Relaxed point defects in Ag2InBS4 (I-4)

Each is one defect in a periodic cell, named by the atoms that it adds and removes. Nearby atoms may have rearranged, and its site needn't be the most stable one. Unless it was free, the lattice is the bulk crystal's, which may come from another functional.

In in place of one Ag atom (Ag11B6In7S24, charge +1, atomic moments summing to 0.7 μB), loosely relaxed in r2SCAN:
48
Lattice="-8.4901 2.83 -5.0508 -2.83 8.4901 5.0508 2.83 8.4901 -5.0508" pbc="T T T"
Ag -5.621 8.401 -7.566
B -2.825 11.312 -7.574
S -4.016 10.195 -6.555
S -7.356 6.796 -6.487
S -7.329 12.439 -6.526
In -5.603 5.73 -5.093
Ag -2.857 8.531 -5.078
In -5.65 11.329 -5.058
Ag -8.488 8.521 -5.044
In -0.062 11.334 -5.03
S -6.746 4.052 -3.598
S -4.489 7.343 -3.586
S -6.758 9.628 -3.627
S -1.133 9.611 -3.604
S -4.509 12.996 -3.606
S -6.771 15.281 -3.637
S 1.065 7.228 -3.524
Ag -8.423 11.322 -2.573
Ag -2.828 5.64 -2.5
Ag -8.529 5.704 -2.531
B -5.645 8.483 -2.537
B -0.035 8.477 -2.497
Ag -2.843 11.298 -2.522
B -5.656 14.136 -2.548
B -0.01 14.126 -2.546
Ag -2.899 16.967 -2.521
S -1.216 1.744 -1.488
S -6.803 7.338 -1.482
S -10.069 9.574 -1.5
S -6.82 13.021 -1.479
S -1.132 13.006 -1.455
S -4.533 15.279 -1.451
S -4.531 3.964 -1.439
S -1.189 7.368 -1.426
S -4.524 9.624 -1.439
In -2.861 14.102 -0.062
Ag -5.633 5.709 0.03
In -8.409 8.455 0.013
In -2.851 8.502 0.002
Ag -0.004 11.278 0.005
Ag -5.652 11.354 -0.015
In -0.026 16.945 0.008
S -1.715 4.511 1.416
S -7.352 10.195 1.437
S -3.955 12.475 1.444
S -3.954 6.84 1.499
S -1.703 10.156 1.476
B -2.819 11.339 2.499
